Relaxed point defects in BaCu2SnSe4 (Ama2)

Each is one defect in a periodic cell, named by the atoms that it adds and removes. Nearby atoms may have rearranged, and its site needn't be the most stable one. Unless it was free, the lattice is the bulk crystal's, which may come from another functional.

Se in place of one Ba atom (Ba5Cu12Se25Sn6, charge +1, atomic moments summing to 0.6 μB), loosely relaxed in r2SCAN+rVV10:
48
Lattice="-11.0311 0 0 0 -11.2314 0 0 -5.6157 10.1165" pbc="T T T"
Se -0.025 -0.409 0.228
Se -0.573 -2.39 1.411
Se -2.747 -10.399 1.516
Se -6.297 -8.379 1.618
Se -4.582 -2.92 1.622
Se -10.328 -8.493 1.669
Se -8.111 -11.978 1.77
Se -2.748 -6.796 1.789
Se -8.218 -4.374 1.822
Sn -2.756 -12.681 2.647
Sn -8.284 -9.618 2.714
Cu -4.092 -8.771 2.684
Cu -1.502 -8.726 2.738
Cu -6.742 -2.473 2.675
Cu -9.486 -2.511 2.76
Ba -10.967 -5.654 3.227
Ba -5.511 -5.641 3.318
Se -6.294 -14.009 5.02
Se -4.762 -8.477 4.981
Se -0.768 -8.445 5.013
Se -8.281 -6.305 5.039
Se -2.747 -4.915 4.975
Se -10.298 -2.812 5
Se -2.765 -12.457 5.171
Se -8.319 -9.986 5.251
Cu -6.941 -8.077 6.041
Cu -4.095 -14.393 6.053
Cu -1.491 -14.397 6.103
Cu -9.604 -8.05 6.11
Sn -2.781 -7.25 6.062
Sn -8.296 -3.966 6.136
Ba -0.021 -11.272 6.685
Ba -5.554 -11.236 6.7
Se -0.804 -14.227 8.389
Se -4.805 -14.051 8.36
Se -2.747 -10.556 8.397
Se -6.263 -8.371 8.357
Se -10.238 -8.203 8.391
Se -8.371 -11.931 8.459
Se -2.762 -6.835 8.547
Se -8.376 -15.653 8.642
Cu -1.417 -8.789 9.312
Cu -7.037 -13.743 9.414
Sn -2.734 -12.94 9.409
Sn -8.274 -9.54 9.426
Cu -4.049 -8.718 9.387
Cu -9.694 -13.761 9.497
Ba -5.523 -5.604 10.007

Se in place of one Ba atom (Ba5Cu12Se25Sn6, charge -1, atomic moments summing to 0.8 μB), loosely relaxed in r2SCAN+rVV10:
48
Lattice="-11.0311 0 0 0 -11.2314 0 0 -5.6157 10.1165" pbc="T T T"
Se -1.874 -10.096 0.315
Se -8.238 -11.915 1.552
Se -6.312 -8.307 1.603
Se -10.136 -8.206 1.645
Se -4.732 -2.937 1.587
Se -0.653 -2.838 1.563
Se -2.782 -6.82 1.843
Se -8.25 -4.388 1.795
Se -3.009 -10.614 2.394
Cu -1.294 -8.787 2.441
Sn -8.262 -9.624 2.649
Cu -9.531 -2.434 2.645
Cu -6.917 -2.4 2.634
Cu -4.201 -8.547 2.762
Sn -2.679 -1.991 2.781
Ba -11.005 -5.563 3.337
Ba -5.56 -5.585 3.379
Se -0.725 -8.493 4.885
Se -10.193 -13.953 4.977
Se -6.291 -13.951 4.973
Se -4.793 -8.456 5.059
Se -8.288 -6.293 5.06
Se -2.74 -4.949 5.071
Se -8.243 -10.021 5.183
Se -2.754 -12.572 5.254
Cu -1.341 -14.444 6.048
Cu -9.619 -8.138 6.048
Cu -4.113 -14.442 6.064
Cu -6.996 -8.074 6.099
Sn -2.72 -7.345 6.065
Sn -8.243 -3.949 6.143
Ba -11.027 -11.216 6.71
Ba -5.489 -11.232 6.747
Se -4.784 -14.087 8.334
Se -0.606 -14.111 8.292
Se -8.262 -11.952 8.412
Se -10.239 -8.299 8.373
Se -6.269 -8.341 8.396
Se -2.719 -10.63 8.464
Se -8.257 -15.736 8.621
Se -2.664 -6.956 8.553
Cu -9.548 -13.841 9.45
Cu -6.965 -13.774 9.385
Sn -8.291 -9.562 9.396
Cu -4.055 -8.814 9.375
Cu -1.338 -8.833 9.408
Sn -2.688 -13.092 9.465
Ba -5.362 -16.81 10.1

Se in place of one Ba atom (Ba5Cu12Se25Sn6, charge -3, atomic moments summing to 0.7 μB), loosely relaxed in r2SCAN+rVV10:
48
Lattice="-11.0311 0 0 0 -11.2314 0 0 -5.6157 10.1165" pbc="T T T"
Se -8.286 -11.934 1.585
Se -6.344 -8.346 1.621
Se -10.265 -8.246 1.626
Se -2.663 -10.474 1.656
Se -0.749 -2.967 1.695
Se -4.741 -2.786 1.717
Se -2.842 -6.789 1.857
Se -8.237 -4.427 1.891
Sn -8.364 -9.602 2.634
Cu -4.119 -8.837 2.603
Cu -1.422 -8.683 2.673
Cu -9.6 -2.482 2.67
Cu -6.984 -2.411 2.715
Sn -2.645 -1.584 2.67
Ba -5.452 -5.628 3.417
Ba -0.111 -5.64 3.503
Se -4.881 -8.583 4.858
Se -10.246 -13.985 5.027
Se -6.282 -13.988 5.029
Se -0.78 -8.533 5.009
Se -8.286 -6.327 5.07
Se -2.755 -12.511 5.213
Se -8.322 -10.105 5.168
Se -2.797 -5.023 5.243
Cu -6.983 -8.162 6.021
Cu -1.446 -14.391 6.139
Cu -9.61 -8.187 6.064
Sn -8.268 -3.97 6.126
Cu -4.093 -14.414 6.159
Sn -2.867 -7.532 6.327
Ba -5.521 -11.223 6.687
Ba -0.051 -11.27 6.788
Se -2.833 -10.115 8.228
Se -8.27 -11.986 8.413
Se -10.203 -8.465 8.41
Se -6.303 -8.314 8.376
Se -0.786 -14.379 8.46
Se -4.67 -13.923 8.462
Se -0.033 -5.589 8.533
Se -8.23 -15.704 8.617
Se -2.257 -6.477 8.784
Cu -9.628 -13.827 9.418
Cu -6.924 -13.714 9.41
Sn -2.528 -12.598 9.392
Sn -8.254 -9.628 9.485
Cu -1.444 -8.613 9.533
Cu -4.276 -8.904 9.59
Ba -5.396 -16.757 10.09

Se in place of one Cu atom (Ba6Cu11Se25Sn6, charge +1), relaxed in r2SCAN+rVV10:
48
Lattice="-11.0311 0 0 0 -11.2314 0 0 -5.6157 10.1165" pbc="T T T"
Se -8.266 -11.96 1.554
Se -2.752 -10.525 1.629
Se -10.189 -8.409 1.617
Se -6.192 -8.432 1.616
Se -4.759 -2.825 1.562
Se -0.785 -2.815 1.742
Se -2.672 -6.856 1.757
Se -8.199 -4.441 1.866
Cu -1.335 -8.797 2.601
Cu -6.916 -2.446 2.644
Sn -8.189 -9.638 2.67
Cu -9.518 -2.485 2.672
Sn -2.797 -1.619 2.715
Cu -3.913 -8.745 2.794
Ba -5.353 -5.588 3.238
Ba -10.993 -5.591 3.257
Se -8.11 -6.221 4.771
Se -6.211 -13.943 4.938
Se -10.191 -13.975 4.972
Se -4.701 -8.421 5.001
Se -0.623 -8.399 4.989
Se -2.665 -4.9 5.039
Se -8.208 -10.144 5.131
Se -2.731 -12.451 5.212
Cu -4.052 -14.394 6.034
Cu -1.359 -14.347 6.029
Sn -2.72 -7.267 6.032
Sn -8.177 -3.96 5.979
Cu -7.787 -8.09 6.291
Ba -10.973 -11.235 6.626
Ba -5.486 -11.204 6.616
Se -9.953 -7.336 6.967
Se -6.401 -8.333 8.242
Se -4.745 -14.121 8.325
Se -0.733 -14.084 8.337
Se -8.221 -12.008 8.358
Se -2.795 -10.537 8.393
Se -8.272 -15.692 8.505
Se -2.782 -6.908 8.551
Se -10.527 -8.707 8.835
Cu -4.256 -8.769 9.334
Cu -9.579 -13.759 9.379
Cu -6.929 -13.738 9.441
Sn -2.756 -12.919 9.375
Sn -8.153 -9.713 9.486
Cu -1.781 -8.845 9.744
Ba -5.5 -5.615 10.003
Ba -0.031 -5.641 10.004

Se in place of one Cu atom (Ba6Cu11Se25Sn6, charge +2, atomic moments summing to 0.8 μB), relaxed in r2SCAN+rVV10:
48
Lattice="-11.0311 0 0 0 -11.2314 0 0 -5.6157 10.1165" pbc="T T T"
Se -10.346 -8.319 1.535
Se -2.799 -10.518 1.63
Se -6.308 -8.27 1.557
Se -4.752 -2.768 1.621
Se -0.757 -2.867 1.699
Se -8.287 -11.833 1.811
Se -2.733 -6.868 1.766
Se -8.219 -4.349 1.885
Sn -8.334 -9.389 2.626
Cu -4.159 -8.739 2.62
Cu -1.51 -8.785 2.674
Cu -9.583 -2.456 2.711
Cu -6.924 -2.403 2.685
Sn -2.754 -1.605 2.709
Ba -5.315 -5.517 3.167
Ba -0.016 -5.668 3.36
Se -7.981 -6.156 4.744
Se -0.908 -8.598 4.938
Se -6.252 -13.907 4.97
Se -4.806 -8.488 4.962
Se -10.251 -2.794 5.005
Se -2.744 -4.973 5.068
Se -2.773 -12.525 5.213
Se -8.438 -9.906 5.24
Cu -4.101 -14.438 6.033
Cu -1.43 -14.437 6.048
Sn -8.207 -3.902 6.042
Cu -6.759 -7.764 6.15
Sn -2.78 -7.346 6.063
Se -9.138 -7.935 6.475
Ba -0.103 -11.31 6.684
Ba -5.491 -11.233 6.698
Se -0.782 -14.165 8.341
Se -4.766 -14.145 8.332
Se -8.284 -11.966 8.365
Se -2.796 -10.569 8.433
Se -6.242 -8.401 8.435
Se -8.309 -15.721 8.522
Se -10.431 -8.645 8.611
Se -2.768 -6.913 8.571
Cu -9.607 -13.762 9.342
Cu -6.948 -13.733 9.34
Sn -2.772 -12.965 9.403
Sn -8.216 -9.68 9.507
Cu -4.119 -8.795 9.464
Cu -1.611 -8.856 9.644
Ba -5.534 -16.821 10.079
Ba -0.033 -5.642 10.096

Ba in place of one Se atom (Ba7Cu12Se23Sn6, charge +2), loosely relaxed in r2SCAN+rVV10:
48
Lattice="-11.0311 0 0 0 -11.2314 0 0 -5.6157 10.1165" pbc="T T T"
Ba -10.985 -11.219 0.029
Ba -5.558 -11.213 0.032
Se -10.249 -8.227 1.429
Se -6.271 -8.203 1.409
Se -2.752 -10.495 1.668
Se -4.752 -2.841 1.682
Se -0.754 -2.844 1.67
Se -8.268 -11.772 1.817
Se -8.275 -4.389 1.804
Se -2.752 -6.925 1.899
Cu -4.2 -8.784 2.606
Cu -1.295 -8.783 2.61
Cu -9.59 -2.444 2.645
Cu -6.959 -2.436 2.648
Sn -2.751 -1.614 2.684
Sn -8.248 -8.992 2.846
Ba -5.471 -5.637 3.239
Ba -0.036 -5.649 3.229
Se -4.772 -8.665 4.93
Se -0.732 -8.665 4.939
Ba -8.313 -11.537 4.976
Se -8.264 -6.453 4.998
Se -2.761 -5.04 5.028
Se -10.284 -2.834 5.011
Se -6.29 -2.8 5.006
Se -2.76 -12.569 5.214
Cu -4.081 -14.476 6.042
Sn -2.756 -7.418 6.046
Cu -1.473 -14.497 6.071
Cu -9.848 -7.815 6.067
Cu -6.685 -7.826 6.062
Sn -8.276 -4.092 6.083
Ba -5.18 -11.223 7.008
Ba -0.352 -11.224 7.035
Se -4.725 -14.207 8.33
Se -0.784 -14.189 8.337
Se -8.272 -11.846 8.263
Se -10.269 -8.363 8.343
Se -6.274 -8.353 8.341
Se -8.278 -15.665 8.58
Se -2.761 -6.893 8.551
Se -2.771 -10.557 8.825
Cu -9.583 -13.684 9.243
Cu -6.952 -13.677 9.224
Sn -8.268 -9.521 9.425
Sn -2.761 -13.08 9.549
Cu -4.141 -8.658 9.502
Cu -1.378 -8.655 9.491

Ba in place of one Se atom (Ba7Cu12Se23Sn6, charge +4), loosely relaxed in r2SCAN+rVV10:
48
Lattice="-11.0311 0 0 0 -11.2314 0 0 -5.6157 10.1165" pbc="T T T"
Se -4.638 -2.806 1.522
Se -0.695 -2.608 1.485
Se -2.737 -10.539 1.561
Se -6.309 -8.683 1.609
Se -10.217 -8.753 1.655
Se -2.775 -6.96 1.79
Se -8.221 -4.374 1.845
Cu -4.12 -8.889 2.608
Cu -1.42 -8.892 2.637
Ba -8.66 -11.749 2.678
Cu -6.589 -2.936 2.723
Sn -2.712 -1.592 2.722
Cu -9.949 -3.193 2.82
Ba -0.176 -5.831 3.218
Sn -8.231 -8.235 3.252
Ba -5.347 -5.732 3.261
Se -4.734 -8.555 4.921
Se -0.783 -8.554 4.949
Se -6.254 -13.89 4.988
Se -2.735 -4.883 5.007
Se -10.304 -13.968 5.052
Se -2.743 -12.437 5.211
Se -8.27 -9.962 5.207
Se -8.285 -6.297 5.192
Sn -2.766 -7.293 5.933
Cu -4.069 -14.355 6.044
Cu -1.483 -14.354 6.109
Cu -9.708 -8.078 6.082
Cu -6.82 -8.043 6.054
Sn -8.236 -3.807 6.135
Ba -5.499 -11.197 6.745
Ba -0.016 -11.182 6.769
Se -4.757 -14.058 8.337
Se -0.733 -13.934 8.362
Se -2.76 -10.526 8.398
Se -10.245 -8.37 8.395
Se -6.292 -8.356 8.372
Se -2.802 -6.955 8.424
Se -8.265 -11.972 8.479
Se -8.253 -15.587 8.631
Cu -4.109 -8.818 9.346
Sn -2.782 -12.866 9.411
Sn -8.258 -9.597 9.4
Cu -1.421 -8.8 9.36
Cu -9.613 -13.692 9.539
Cu -6.885 -13.664 9.504
Ba -0.246 -5.542 9.542
Ba -5.34 -5.612 9.783

Ba in place of one Se atom (Ba7Cu12Se23Sn6, charge +3, atomic moments summing to 0.8 μB), relaxed in r2SCAN+rVV10:
48
Lattice="-11.0311 0 0 0 -11.2314 0 0 -5.6157 10.1165" pbc="T T T"
Se -2.737 -10.569 1.541
Se -4.679 -2.814 1.523
Se -0.699 -2.677 1.5
Se -6.326 -8.966 1.641
Se -10.27 -8.931 1.649
Se -2.798 -6.988 1.796
Se -8.233 -4.362 1.834
Ba -8.504 -11.663 2.637
Cu -4.124 -8.933 2.633
Cu -1.444 -8.915 2.669
Sn -2.722 -1.618 2.699
Cu -9.896 -3.115 2.843
Cu -6.623 -2.949 2.763
Sn -8.271 -8.132 3.184
Ba -5.414 -5.777 3.249
Ba -0.127 -5.837 3.168
Se -4.749 -8.538 4.936
Se -6.255 -13.882 5.016
Se -0.75 -8.519 4.958
Se -2.736 -4.878 4.972
Se -10.267 -13.911 5.065
Se -2.744 -12.414 5.183
Se -8.276 -9.933 5.176
Se -8.272 -6.127 5.246
Sn -2.758 -7.28 5.917
Cu -4.041 -14.335 6.036
Cu -9.632 -7.992 6.048
Cu -6.886 -7.983 6.009
Cu -1.458 -14.338 6.055
Sn -8.238 -3.766 6.236
Ba -11.011 -11.169 6.748
Ba -5.533 -11.189 6.728
Se -4.769 -14.03 8.323
Se -0.749 -13.942 8.33
Se -6.302 -8.365 8.334
Se -2.761 -10.539 8.394
Se -10.238 -8.371 8.366
Se -2.786 -6.991 8.416
Se -8.264 -12.001 8.568
Se -8.274 -15.546 8.732
Cu -4.134 -8.845 9.35
Sn -2.783 -12.88 9.408
Sn -8.26 -9.587 9.391
Cu -1.4 -8.828 9.361
Ba -0.24 -5.564 9.537
Cu -9.67 -13.68 9.601
Cu -6.867 -13.688 9.601
Ba -5.321 -5.623 9.695

Ba in place of one Cu atom (Ba7Cu11Se24Sn6, charge +1), loosely relaxed in r2SCAN+rVV10:
48
Lattice="-11.0311 0 0 0 -11.2314 0 0 -5.6157 10.1165" pbc="T T T"
Ba -0.112 -11.258 0.202
Se -4.737 -2.79 1.532
Se -10.242 -8.416 1.592
Se -6.307 -8.34 1.595
Se -8.284 -11.922 1.663
Se -2.809 -10.52 1.713
Se -2.693 -6.9 1.712
Se -0.859 -2.785 1.814
Se -8.107 -4.464 1.898
Cu -4.122 -8.715 2.595
Cu -6.879 -2.427 2.604
Sn -8.255 -9.565 2.727
Cu -1.416 -8.78 2.67
Cu -9.512 -2.543 2.675
Sn -2.847 -1.595 2.814
Ba -11.005 -5.63 3.091
Ba -5.265 -5.544 3.17
Se -7.956 -6.135 4.732
Se -6.16 -13.852 4.888
Se -4.686 -8.544 4.911
Se -0.753 -8.477 4.951
Se -2.646 -4.939 5.031
Se -10.218 -2.842 4.969
Se -8.291 -9.881 5.244
Se -2.753 -12.463 5.304
Cu -6.821 -7.996 5.81
Cu -4.065 -14.446 6.008
Sn -2.761 -7.319 6.018
Sn -8.092 -3.851 5.958
Cu -1.396 -14.4 6.095
Ba -10.988 -11.308 6.631
Ba -5.531 -11.209 6.661
Ba -9.777 -7.135 6.958
Se -4.742 -14.187 8.308
Se -8.19 -12.068 8.342
Se -6.468 -8.258 8.254
Se -0.74 -14.161 8.381
Se -2.846 -10.525 8.391
Se -8.338 -15.729 8.474
Se -2.701 -6.885 8.533
Se -10.55 -9.146 9.031
Sn -2.772 -12.923 9.331
Cu -4.296 -8.699 9.266
Cu -9.565 -13.78 9.391
Cu -6.892 -13.769 9.388
Sn -8.169 -9.785 9.512
Cu -1.873 -8.831 9.821
Ba -5.511 -5.591 10.064

Ba in place of one Sn atom (Ba7Cu12Se24Sn5, charge -2), loosely relaxed in r2SCAN+rVV10:
48
Lattice="-11.0311 0 0 0 -11.2314 0 0 -5.6157 10.1165" pbc="T T T"
Ba -11.017 -11.196 0.048
Ba -5.538 -11.195 0.034
Se -5.901 -8.026 1.302
Se -10.61 -8.094 1.352
Se -8.266 -11.92 1.598
Se -4.728 -2.868 1.643
Se -0.777 -2.864 1.647
Se -2.776 -10.519 1.691
Se -8.272 -4.464 1.848
Se -2.75 -6.687 1.871
Cu -9.577 -2.45 2.597
Cu -6.949 -2.439 2.59
Cu -4.053 -8.69 2.699
Cu -1.486 -8.71 2.685
Sn -2.755 -1.648 2.709
Ba -8.223 -9.084 2.904
Ba -11.015 -5.621 3.311
Ba -5.514 -5.601 3.32
Se -10.246 -13.966 4.944
Se -6.294 -13.947 4.938
Se -4.779 -8.542 4.999
Se -0.731 -8.536 4.987
Se -2.745 -4.979 4.988
Se -8.267 -6.361 5.093
Se -2.759 -12.462 5.199
Se -8.282 -10.157 5.699
Cu -4.091 -14.42 5.955
Cu -1.429 -14.406 5.977
Sn -2.749 -7.339 6.049
Sn -8.266 -3.931 6.044
Cu -9.607 -8.154 6.128
Cu -6.95 -8.16 6.126
Ba -11.027 -11.284 6.792
Ba -5.533 -11.283 6.806
Se -4.696 -14.205 8.234
Se -0.822 -14.183 8.257
Se -8.285 -15.744 8.538
Se -8.282 -12.031 8.509
Se -2.766 -10.586 8.474
Se -10.282 -8.36 8.464
Se -6.276 -8.349 8.453
Se -2.76 -6.859 8.56
Cu -9.603 -13.846 9.344
Cu -6.945 -13.843 9.319
Sn -2.773 -12.986 9.506
Sn -8.274 -9.623 9.456
Cu -4.076 -8.761 9.451
Cu -1.456 -8.767 9.464

Ba in place of one Sn atom (Ba7Cu12Se24Sn5, charge -1, atomic moments summing to 0.8 μB), loosely relaxed in r2SCAN+rVV10:
48
Lattice="-11.0311 0 0 0 -11.2314 0 0 -5.6157 10.1165" pbc="T T T"
Ba -11.002 -11.211 0.036
Ba -5.546 -11.211 0.034
Se -10.591 -8.04 1.334
Se -5.941 -8.002 1.304
Se -8.268 -11.9 1.627
Se -0.774 -2.861 1.649
Se -2.753 -10.509 1.674
Se -4.733 -2.86 1.651
Se -2.767 -6.777 1.864
Se -8.276 -4.449 1.856
Cu -9.585 -2.436 2.6
Cu -6.952 -2.432 2.595
Cu -4.072 -8.703 2.662
Cu -1.452 -8.719 2.675
Sn -2.753 -1.644 2.696
Ba -8.245 -9.073 2.956
Ba -11.03 -5.591 3.328
Ba -5.512 -5.575 3.336
Se -6.3 -13.952 4.948
Se -10.241 -13.967 4.951
Se -4.78 -8.552 4.978
Se -0.727 -8.538 4.979
Se -2.751 -4.983 4.996
Se -8.264 -6.377 5.102
Se -2.763 -12.477 5.188
Se -8.28 -10.207 5.739
Cu -4.1 -14.424 5.945
Cu -1.426 -14.413 5.959
Sn -2.755 -7.341 6.048
Sn -8.269 -3.941 6.043
Cu -9.589 -8.189 6.146
Cu -6.953 -8.193 6.138
Ba -5.479 -11.291 6.799
Ba -0.044 -11.293 6.788
Se -4.692 -14.227 8.235
Se -0.823 -14.202 8.239
Se -8.281 -15.704 8.544
Se -8.291 -11.989 8.498
Se -2.761 -10.592 8.507
Se -10.285 -8.364 8.461
Se -6.267 -8.358 8.451
Se -2.762 -6.878 8.556
Cu -9.619 -13.797 9.319
Cu -6.915 -13.783 9.278
Sn -2.762 -13.011 9.475
Sn -8.272 -9.579 9.482
Cu -4.077 -8.766 9.464
Cu -1.451 -8.767 9.471

Cu in place of one Se atom (Ba6Cu13Se23Sn6, charge +1), loosely relaxed in r2SCAN+rVV10:
48
Lattice="-11.0311 0 0 0 -11.2314 0 0 -5.6157 10.1165" pbc="T T T"
Ba -5.498 -11.206 0.024
Ba -0.021 -11.206 0.015
Se -4.707 -2.919 1.598
Se -0.792 -2.905 1.586
Se -8.267 -11.85 1.726
Se -2.76 -10.534 1.71
Se -10.186 -8.477 1.765
Se -6.361 -8.457 1.755
Se -2.761 -6.904 1.802
Se -8.275 -4.473 1.769
Cu -9.642 -2.546 2.492
Cu -6.895 -2.547 2.487
Cu -4.125 -8.772 2.683
Cu -1.392 -8.774 2.68
Sn -2.751 -1.671 2.704
Ba -5.485 -5.654 3.244
Ba -0.029 -5.658 3.228
Sn -8.267 -9.544 3.278
Cu -8.269 -12.49 4.058
Se -10.164 -13.877 4.966
Se -6.38 -13.881 4.962
Se -4.732 -8.45 5.011
Se -0.788 -8.451 5.01
Se -8.274 -6.275 5.022
Se -2.746 -4.837 5.052
Se -2.764 -12.433 5.205
Cu -4.09 -14.301 6.103
Cu -1.423 -14.293 6.102
Cu -9.799 -7.694 6.086
Cu -6.751 -7.693 6.092
Sn -2.758 -7.199 6.09
Sn -8.271 -3.951 6.186
Ba -5.506 -11.17 6.725
Ba -0.01 -11.169 6.726
Se -10.253 -8.349 8.339
Se -6.293 -8.338 8.341
Se -4.802 -14.077 8.391
Se -0.707 -14.053 8.389
Se -8.272 -11.96 8.392
Se -2.762 -10.525 8.412
Se -2.766 -6.815 8.594
Se -8.28 -15.658 8.686
Sn -2.76 -12.908 9.41
Sn -8.27 -9.586 9.387
Cu -4.099 -8.735 9.389
Cu -1.426 -8.726 9.383
Cu -9.571 -13.719 9.582
Cu -6.977 -13.711 9.571

Cu in place of one Se atom (Ba6Cu13Se23Sn6, charge -1), loosely relaxed in r2SCAN+rVV10:
48
Lattice="-11.0311 0 0 0 -11.2314 0 0 -5.6157 10.1165" pbc="T T T"
Ba -5.657 -11.232 0.065
Ba -0.019 -11.233 0.204
Se -4.774 -3.061 1.24
Se -6.389 -8.338 1.707
Se -0.953 -2.851 1.728
Se -2.867 -10.553 1.756
Se -10.197 -8.393 1.81
Se -2.781 -6.841 1.822
Se -8.397 -4.403 1.768
Se -8.373 -11.792 2.051
Cu -6.905 -2.521 2.19
Cu -4.167 -8.718 2.63
Cu -1.436 -8.748 2.681
Cu -9.788 -2.494 2.672
Sn -3.094 -1.701 2.802
Ba -0.046 -5.596 3.319
Ba -5.55 -5.531 3.3
Sn -8.223 -9.328 3.382
Cu -8.035 -13.12 4.266
Se -5.692 -13.346 4.375
Se -0.81 -8.495 5.024
Se -4.756 -8.446 4.957
Se -8.333 -6.221 5.01
Se -2.744 -4.839 5.078
Se -10.048 -14.037 5.191
Se -2.513 -12.411 5.28
Cu -7.01 -8.011 5.754
Cu -9.767 -7.781 6.032
Cu -4.092 -14.249 6.05
Sn -2.773 -7.217 6.097
Cu -1.431 -14.363 6.212
Sn -7.757 -3.873 6.331
Ba -10.909 -11.231 6.728
Ba -5.41 -11.185 6.713
Se -6.381 -8.307 8.105
Se -4.81 -14.115 8.349
Se -8.219 -11.95 8.404
Se -2.672 -10.525 8.379
Se -10.275 -8.344 8.354
Se -0.725 -14.074 8.49
Se -2.763 -6.784 8.591
Se -8.428 -15.769 8.824
Cu -4.163 -8.735 9.094
Sn -2.797 -12.895 9.432
Sn -8.26 -9.551 9.372
Cu -7.013 -13.797 9.492
Cu -1.445 -8.688 9.498
Cu -9.561 -13.725 9.594

Cu in place of one Se atom (Ba6Cu13Se23Sn6, charge -3), loosely relaxed in r2SCAN+rVV10:
48
Lattice="-11.0311 0 0 0 -11.2314 0 0 -5.6157 10.1165" pbc="T T T"
Cu -8.295 -0.697 1.163
Se -4.734 -2.904 1.588
Se -0.762 -2.891 1.607
Se -10.249 -8.398 1.692
Se -6.32 -8.387 1.674
Se -8.284 -4.695 1.662
Se -2.775 -10.529 1.813
Se -2.773 -6.859 1.802
Cu -7.026 -2.454 2.429
Cu -9.512 -2.494 2.481
Sn -8.279 -9.9 2.585
Cu -4.149 -8.703 2.709
Cu -1.405 -8.699 2.72
Sn -2.757 -1.702 2.772
Ba -10.879 -5.626 3.403
Ba -5.664 -5.618 3.386
Se -10.214 -13.887 4.833
Se -6.303 -13.826 4.763
Se -4.762 -8.499 5.041
Se -0.743 -8.488 5.044
Se -2.757 -4.87 4.999
Se -8.278 -9.947 5.179
Se -8.258 -6.126 5.218
Se -2.748 -12.398 5.259
Cu -4.188 -14.303 5.935
Cu -1.33 -14.309 5.953
Cu -9.573 -7.979 6.031
Cu -6.966 -7.985 6.018
Sn -2.755 -7.248 6.011
Sn -8.211 -14.791 6.471
Ba -10.821 -11.296 6.78
Ba -5.721 -11.291 6.779
Se -4.772 -14.191 8.292
Se -0.746 -14.176 8.305
Se -10.287 -8.419 8.341
Se -6.259 -8.414 8.329
Se -2.754 -10.614 8.375
Se -8.275 -12.08 8.494
Se -2.764 -6.91 8.536
Se -8.307 -16.134 9.233
Cu -9.565 -13.881 9.437
Cu -6.992 -13.886 9.421
Sn -2.762 -12.99 9.404
Cu -4.103 -8.833 9.403
Cu -1.421 -8.839 9.422
Sn -8.27 -8.438 9.992
Ba -5.355 -5.627 10.079
Ba -0.198 -5.627 10.076

Cu in place of one Se atom (Ba6Cu13Se23Sn6, charge -2, atomic moments summing to 0.7 μB), relaxed in r2SCAN+rVV10:
48
Lattice="-11.0311 0 0 0 -11.2314 0 0 -5.6157 10.1165" pbc="T T T"
Cu -8.285 -0.692 1.157
Se -8.281 -4.706 1.622
Se -4.741 -2.9 1.601
Se -0.762 -2.888 1.6
Se -10.259 -8.401 1.731
Se -6.304 -8.39 1.72
Se -2.763 -10.525 1.791
Se -2.768 -6.855 1.807
Cu -7.031 -2.5 2.444
Cu -9.514 -2.521 2.469
Sn -8.278 -9.9 2.594
Cu -4.118 -8.715 2.725
Cu -1.422 -8.705 2.744
Sn -2.755 -1.694 2.748
Ba -10.906 -5.623 3.384
Ba -5.64 -5.619 3.379
Se -10.224 -13.897 4.824
Se -6.311 -13.86 4.79
Se -4.761 -8.474 5.046
Se -2.757 -4.868 5.004
Se -0.744 -8.463 5.055
Se -2.756 -12.42 5.235
Se -8.276 -9.906 5.18
Se -8.262 -6.093 5.271
Cu -4.177 -14.324 5.964
Cu -1.347 -14.324 5.969
Cu -6.958 -7.941 6.048
Sn -2.757 -7.238 6.019
Cu -9.576 -7.937 6.058
Sn -8.249 -14.745 6.426
Ba -10.894 -11.275 6.721
Ba -5.65 -11.269 6.725
Se -4.762 -14.168 8.315
Se -0.751 -14.149 8.316
Se -8.276 -12.344 8.263
Se -10.273 -8.462 8.34
Se -6.271 -8.457 8.337
Se -2.757 -10.6 8.38
Se -2.768 -6.915 8.538
Se -8.29 -16.041 9.195
Sn -2.76 -12.968 9.412
Cu -4.104 -8.828 9.415
Cu -1.42 -8.833 9.418
Cu -9.594 -13.868 9.544
Cu -6.952 -13.87 9.531
Sn -8.271 -8.42 9.988
Ba -0.19 -5.633 10.041
Ba -5.352 -5.633 10.055

Cu in place of one Ba atom (Ba5Cu13Se24Sn6, charge -1), relaxed in r2SCAN+rVV10:
48
Lattice="-11.0311 0 0 0 -11.2314 0 0 -5.6157 10.1165" pbc="T T T"
Ba -5.554 -0.031 0.012
Se -8.337 -11.935 1.606
Se -6.285 -8.37 1.63
Se -0.709 -2.929 1.621
Se -2.666 -10.507 1.663
Se -10.24 -8.285 1.664
Se -4.721 -2.856 1.673
Se -2.76 -6.838 1.826
Se -8.236 -4.379 1.834
Sn -8.311 -9.61 2.645
Sn -2.645 -1.681 2.642
Cu -4.08 -8.747 2.675
Cu -1.383 -8.704 2.695
Cu -9.599 -2.47 2.697
Cu -6.953 -2.386 2.66
Ba -5.523 -5.614 3.331
Ba -10.983 -5.603 3.375
Se -10.223 -13.979 5.044
Se -6.287 -13.96 4.984
Se -4.725 -8.49 5.003
Se -0.747 -8.462 5.008
Se -2.753 -4.897 5.047
Se -8.241 -6.293 5.073
Se -2.729 -12.447 5.162
Se -8.268 -10.015 5.183
Cu -4.093 -14.342 6.049
Cu -6.932 -8.1 6.045
Cu -1.418 -14.34 6.087
Cu -9.576 -8.106 6.073
Sn -2.739 -7.254 6.081
Sn -8.233 -3.949 6.16
Ba -11.002 -11.208 6.72
Ba -5.529 -11.24 6.709
Se -0.807 -14.259 8.424
Se -4.74 -14.116 8.371
Se -2.731 -10.502 8.405
Se -6.268 -8.398 8.372
Se -10.222 -8.288 8.388
Se -8.301 -11.987 8.458
Se -8.32 -15.721 8.64
Se -2.741 -6.858 8.62
Cu -6.965 -13.803 9.41
Sn -2.748 -12.871 9.433
Sn -8.301 -9.578 9.426
Cu -1.343 -8.716 9.44
Cu -1.973 -16.018 9.499
Cu -9.632 -13.856 9.476
Cu -4.08 -8.789 9.497
